Relaxed structures from a DFT study of Co on Ta's site in TaN (P-6m2)

They can include metastable forms and reference structures, such as a clean host or a free molecule. Learned potentials proposed many of the starting structures, and made any amorphous part.

A periodic cell (CoN48Ta47, net moment 0.5 μB), relaxed in r2SCAN:
96
Lattice="0 -10.1722 0 -8.8094 5.0861 0 0 0 -11.5388" pbc="T T T"
Co -7.341 2.543 -11.268
N -2.937 -8.476 -10.106
N -0.001 -8.478 -10.106
N -7.341 -5.881 -10.076
N -4.42 -5.942 -10.106
N -1.467 -5.934 -10.106
N -5.872 -3.391 -10.106
N -2.936 -3.389 -10.106
N -0.046 -3.417 -10.076
N -1.453 -0.856 -10.106
N -7.341 -0.83 -10.106
N -4.406 -0.848 -10.106
N -5.827 1.669 -10.076
Ta -1.468 -7.629 -8.658
Ta -8.806 -5.083 -8.655
Ta -5.876 -5.083 -8.655
Ta -2.94 -5.088 -8.656
Ta -0.004 -5.085 -8.655
Ta -7.341 -2.538 -8.656
Ta -4.405 -2.543 -8.658
Ta -1.469 -2.547 -8.655
Ta -5.869 0.002 -8.655
Ta -2.932 -0.002 -8.656
Ta -7.341 2.543 -8.677
Ta -4.404 2.539 -8.655
N -4.407 -5.935 -7.212
N -1.469 -5.933 -7.213
N -8.808 -3.391 -7.213
N -5.874 -3.391 -7.213
N -2.936 -3.392 -7.213
N -7.341 -0.846 -7.212
N -4.404 -0.847 -7.213
N -1.466 -0.849 -7.212
N -8.802 1.699 -7.213
N -5.88 1.699 -7.213
N -2.937 1.694 -7.213
N -7.341 4.23 -7.213
Ta -1.468 -7.629 -5.771
Ta -5.873 -5.088 -5.767
Ta -2.937 -5.087 -5.77
Ta -7.341 -2.542 -5.77
Ta -4.405 -2.543 -5.771
Ta -1.466 -2.542 -5.767
Ta -8.808 0.002 -5.767
Ta -5.875 0.002 -5.767
Ta -2.936 0 -5.77
Ta 0.001 -0.002 -5.767
Ta -4.407 2.544 -5.767
Ta -7.341 2.543 -5.749
N -4.407 -5.935 -4.331
N -1.47 -5.934 -4.33
N -8.808 -3.389 -4.33
N -5.874 -3.389 -4.33
N -2.938 -3.393 -4.33
N -7.341 -0.845 -4.331
N -4.403 -0.848 -4.33
N -1.466 -0.849 -4.331
N -8.801 1.7 -4.31
N -5.881 1.7 -4.31
N -2.935 1.694 -4.33
N -7.341 4.229 -4.31
Ta -1.468 -7.629 -2.884
Ta -8.801 -5.077 -2.884
Ta -5.881 -5.077 -2.884
Ta -2.944 -5.09 -2.886
Ta -0.012 -5.084 -2.884
Ta -1.472 -2.554 -2.884
Ta -7.341 -2.535 -2.886
Ta -4.405 -2.543 -2.884
Ta -5.861 0.002 -2.884
Ta -2.929 -0.004 -2.886
Ta -4.401 2.532 -2.884
Ta -7.341 2.543 -2.779
N -7.341 -5.835 -1.495
N -0.086 -3.44 -1.495
N -5.787 1.646 -1.495
N -2.93 -8.479 -1.435
N -0.002 -8.47 -1.435
N -4.42 -5.942 -1.434
N -1.473 -5.939 -1.435
N -5.871 -3.384 -1.435
N -2.943 -3.393 -1.435
N -4.4 -0.853 -1.435
N -1.453 -0.856 -1.434
N -7.341 -0.83 -1.434
Ta -1.468 -7.629 -0.001
Ta -8.776 -5.099 -0.004
Ta -5.906 -5.099 -0.004
Ta -2.947 -5.092 -0.002
Ta -0.005 -5.051 -0.004
Ta -1.44 -2.565 -0.004
Ta -7.341 -2.531 -0.002
Ta -4.405 -2.543 -0.001
Ta -5.868 0.035 -0.004
Ta -2.926 -0.006 -0.002
Ta -4.433 2.521 -0.004
